Relaxed surfaces of Ba5Pt3 (C2/m)

Miller indices refer to the conventional cell with roughly a = 7.6 Å, b = 18.1 Å, c = 8.7 Å, beta = 103.4°. A slab's termination, or an adsorbate's site, needn't be the most stable one. Unless it was free, the lattice is the bulk crystal's, which may come from another functional.

A (110) slab (20 Ba and 12 Pt atoms), relaxed in RPBE with the first 12 atoms held:
32
Lattice="8.7292 0 0 0.8719 9.9777 0 0 0 28.2301" pbc="T T F"
Ba 2.354 8.794 11.681
Ba 5.089 0.682 12.436
Pt 0.872 5.682 12.37
Pt 5.236 7.371 13.056
Ba 1.482 2.546 13.197
Ba 6.674 4.232 13.371
Ba 2.927 5.746 14.859
Ba 8.119 7.432 15.033
Pt 4.365 2.606 15.174
Ba 4.513 9.296 15.794
Pt 8.729 4.296 15.861
Ba 7.247 1.184 16.549
Ba 4.134 6.439 7.153
Ba 1.685 9.938 8.112
Ba 5.208 1.849 8.548
Pt 6.051 4.919 8.887
Pt 1.787 6.959 9.136
Ba 8.989 3.867 9.464
Pt 7.678 0.86 10.45
Pt 2.669 1.696 10.421
Ba 7.407 7.494 10.387
Ba 3.725 5.118 10.87
Ba 5.876 4.86 17.36
Ba 2.194 2.484 17.843
Pt 6.932 8.282 17.809
Pt 1.923 9.117 17.78
Ba 0.612 6.111 18.766
Pt 7.814 3.018 19.095
Pt 3.55 5.059 19.343
Ba 4.393 8.129 19.682
Ba 7.916 0.04 20.119
Ba 5.467 3.538 21.077

A (110) slab with H added as an adsorbate (20 Ba, 1 H and 12 Pt atoms), relaxed in RPBE with the first 16 atoms held:
33
Lattice="8.7292 0 0 0.8719 9.9777 0 0 0 28.2301" pbc="T T F"
Ba 4.134 6.439 5.903
Ba 1.685 9.938 6.862
Ba 5.208 1.849 7.298
Pt 6.051 4.919 7.637
Pt 1.787 6.959 7.886
Ba 8.989 3.867 8.214
Ba 7.407 7.494 9.137
Pt 7.678 0.86 9.2
Pt 2.669 1.696 9.171
Ba 3.725 5.118 9.62
Ba 2.354 8.794 10.431
Pt 0.872 5.682 11.12
Ba 5.089 0.682 11.186
Pt 5.236 7.371 11.806
Ba 1.482 2.546 11.947
Ba 6.674 4.232 12.121
Ba 8.077 7.597 13.522
Ba 2.887 5.645 13.651
Pt 4.279 2.616 13.752
Pt 8.732 4.509 14.633
Ba 4.359 9.382 14.598
Ba 7.096 1.467 15.365
Ba 5.949 5.204 16.193
Pt 6.889 8.511 16.471
Ba 2.04 2.68 16.644
Pt 1.942 9.445 16.677
Ba 0.623 6.471 17.415
Pt 7.735 3.348 18.014
Pt 3.492 5.346 17.989
Ba 4.413 8.396 18.489
H 7.331 4.941 18.693
Ba 7.904 0.326 18.949
Ba 5.24 3.697 19.795

A (110) slab with CO added as an adsorbate (20 Ba, 1 C, 1 O and 12 Pt atoms), relaxed in RPBE with the first 16 atoms held:
34
Lattice="8.7292 0 0 0.8719 9.9777 0 0 0 28.2301" pbc="T T F"
Ba 4.134 6.439 5.903
Ba 1.685 9.938 6.862
Ba 5.208 1.849 7.298
Pt 6.051 4.919 7.637
Pt 1.787 6.959 7.886
Ba 8.989 3.867 8.214
Ba 7.407 7.494 9.137
Pt 7.678 0.86 9.2
Pt 2.669 1.696 9.171
Ba 3.725 5.118 9.62
Ba 2.354 8.794 10.431
Pt 0.872 5.682 11.12
Ba 5.089 0.682 11.186
Pt 5.236 7.371 11.806
Ba 1.482 2.546 11.947
Ba 6.674 4.232 12.121
Ba 8.084 7.599 13.543
Ba 2.88 5.655 13.629
Pt 4.295 2.614 13.773
Pt 8.736 4.474 14.62
Ba 4.335 9.347 14.61
Ba 7.066 1.452 15.383
Ba 5.953 5.215 16.103
Pt 6.904 8.494 16.494
Ba 2.115 2.712 16.583
Pt 1.912 9.518 16.714
Ba 0.613 6.522 17.496
Pt 7.756 3.306 17.884
Pt 3.456 5.438 18.122
Ba 4.416 8.515 18.515
Ba 7.967 0.392 18.993
Ba 5.296 3.652 19.798
C 2.985 5.869 20.003
O 3.287 5.346 21.058

A (110) slab (20 Ba and 12 Pt atoms), relaxed in RPBE with the first 16 atoms held:
32
Lattice="8.7292 0 0 0.8719 9.9777 0 0 0 28.2301" pbc="T T F"
Ba 4.134 6.439 5.903
Ba 1.685 9.938 6.862
Ba 5.208 1.849 7.298
Pt 6.051 4.919 7.637
Pt 1.787 6.959 7.886
Ba 8.989 3.867 8.214
Ba 7.407 7.494 9.137
Pt 7.678 0.86 9.2
Pt 2.669 1.696 9.171
Ba 3.725 5.118 9.62
Ba 2.354 8.794 10.431
Pt 0.872 5.682 11.12
Ba 5.089 0.682 11.186
Pt 5.236 7.371 11.806
Ba 1.482 2.546 11.947
Ba 6.674 4.232 12.121
Ba 8.063 7.596 13.52
Ba 2.861 5.647 13.64
Pt 4.298 2.608 13.767
Pt 8.752 4.488 14.63
Ba 4.343 9.368 14.631
Ba 7.083 1.444 15.358
Ba 5.926 5.202 16.1
Pt 6.9 8.485 16.5
Ba 2.128 2.704 16.658
Pt 1.922 9.508 16.766
Ba 0.636 6.472 17.428
Pt 7.732 3.296 17.894
Pt 3.536 5.378 17.964
Ba 4.434 8.413 18.526
Ba 7.842 0.355 18.969
Ba 5.361 3.852 19.811
